Relaxed crystal structures

Tm5Lu3O12 (R-3), relaxed in r2SCAN:
{"group": "R-3", "cell": {"a": 14.677, "c": 8.978}, "sites": [["Tm", "3b", 0, 0, 0.5], ["Tm", "9d", 0.5, 0, 0.5], ["Lu", "18f", 0.1054, 0.1774, 0.1446], ["Tm", "18f", 0.8947, 0.3223, 0.8554], ["O", "18f", 0.9165, 0.0722, 0.6157], ["O", "18f", 0.1704, 0.6014, 0.5571], ["O", "18f", 0.5184, 0.9935, 0.2537], ["O", "18f", 0.3953, 0.3339, 0.5727]]}

Ga3Rh5O12 (R3), relaxed in r2SCAN:
{"group": "R3", "cell": {"a": 5.096, "c": 27.372}, "sites": [["Ga", "3a", 0, 0, 0.074], ["Rh", "3a", 0, 0, 0.1763], ["Ga", "3a", 0, 0, 0.3264], ["Rh", "3a", 0, 0, 0.4277], ["Ga", "3a", 0, 0, 0.5766], ["Rh", "3a", 0, 0, 0.6773], ["Rh", "3a", 0, 0, 0.8293], ["Rh", "3a", 0, 0, 0.9288], ["O", "9b", 0.7067, 0.0081, 0.127], ["O", "9b", 0.3071, 0.012, 0.3779], ["O", "9b", 0.706, 0.0146, 0.6287], ["O", "9b", 0.3106, 0.0109, 0.8798]]}

Rh5Ir3O12 (R3), relaxed in r2SCAN:
{"group": "R3", "cell": {"a": 5.173, "c": 27.818}, "sites": [["Ir", "3a", 0, 0, 0.075], ["Rh", "3a", 0, 0, 0.1745], ["Ir", "3a", 0, 0, 0.3247], ["Rh", "3a", 0, 0, 0.4245], ["Ir", "3a", 0, 0, 0.5745], ["Rh", "3a", 0, 0, 0.6742], ["Rh", "3a", 0, 0, 0.8246], ["Rh", "3a", 0, 0, 0.9236], ["O", "9b", 0.7015, -0.0012, 0.1242], ["O", "9b", 0.2995, 0.0003, 0.3743], ["O", "9b", 0.7005, 0.0006, 0.6241], ["O", "9b", 0.3012, 0.0017, 0.8744]]}

Ga3Rh5O12 (C2/c), relaxed in r2SCAN:
{"group": "C2/c", "cell": {"a": 8.404, "b": 8.407, "c": 13.291, "beta": 110.68}, "sites": [["Ga", "4e", 0, 0.8772, 0.25], ["Ga", "8f", 0.1565, 0.6137, 0.0766], ["Rh", "4c", 0.25, 0.25, 0], ["Rh", "8f", 0.3274, -0.0098, 0.1639], ["Rh", "8f", 0.0795, 0.2387, 0.164], ["O", "8f", 0.0103, 0.2502, 0.0032], ["O", "8f", 0.2516, 0.0086, 0.0027], ["O", "8f", 0.3257, 0.2358, 0.1642], ["O", "8f", 0.0932, 0.0002, 0.1711], ["O", "8f", 0.3383, 0.7463, 0.1681], ["O", "8f", 0.5779, 0.9857, 0.1691]]}

Ga2O3 (C2/c), relaxed in r2SCAN:
{"group": "C2/c", "cell": {"a": 8.267, "b": 8.248, "c": 12.942, "beta": 110.24}, "sites": [["Ga", "4e", 0, 0.8708, 0.25], ["Ga", "8f", 0.1577, 0.6105, 0.0832], ["Ga", "4c", 0.25, 0.25, 0], ["Ga", "8f", 0.3185, -0.014, 0.1591], ["Ga", "8f", 0.0695, 0.2326, 0.1563], ["O", "8f", 0.0133, 0.256, 0.0024], ["O", "8f", 0.2565, 0.0123, 0.0038], ["O", "8f", 0.3215, 0.234, 0.1639], ["O", "8f", 0.0977, 0.0043, 0.1745], ["O", "8f", 0.3396, 0.7479, 0.1698], ["O", "8f", 0.5741, 0.9796, 0.1749]]}

Sc3In5O12 (R-3), relaxed in r2SCAN:
{"group": "R-3", "cell": {"a": 14.217, "c": 8.685}, "sites": [["In", "3b", 0, 0, 0.5], ["In", "9d", 0.5, 0, 0.5], ["Sc", "18f", 0.1047, 0.1748, 0.1415], ["In", "18f", 0.8951, 0.3228, 0.8551], ["O", "18f", 0.9169, 0.0718, 0.622], ["O", "18f", 0.1746, 0.6045, 0.5581], ["O", "18f", 0.5206, 0.9966, 0.2522], ["O", "18f", 0.3966, 0.3338, 0.568]]}

Ga3Rh5O12 (P1), relaxed in r2SCAN:
{"group": "P1", "cell": {"a": 7.294, "b": 5.156, "c": 5.27, "alpha": 90.37, "beta": 89.89, "gamma": 90.1}, "sites": [["Ga", "1a", 0.106, 0.75, 0.031], ["Ga", "1a", 0.3815, 0.7536, 0.532], ["Ga", "1a", 0.1077, 0.2544, 0.5327], ["Rh", "1a", 0.8927, 0.7516, 0.4745], ["Rh", "1a", 0.6028, 0.7507, 0.9711], ["Rh", "1a", 0.892, 0.2548, 0.974], ["Rh", "1a", 0.6039, 0.2494, 0.4809], ["Rh", "1a", 0.3944, 0.2498, 0.0422], ["O", "1a", 0.8459, 0.614, 0.1104], ["O", "1a", 0.6487, 0.889, 0.6114], ["O", "1a", 0.1501, 0.6081, 0.3895], ["O", "1a", 0.3422, 0.882, 0.8867], ["O", "1a", 0.1454, 0.3989, 0.8887], ["O", "1a", 0.3419, 0.1016, 0.4076], ["O", "1a", 0.8465, 0.3924, 0.6114], ["O", "1a", 0.6498, 0.1078, 0.1177], ["O", "1a", 0.0018, 0.0517, 0.2639], ["O", "1a", 0.4949, 0.4502, 0.7591], ["O", "1a", 0.0019, 0.9542, 0.7645], ["O", "1a", 0.4958, 0.5509, 0.2661]]}
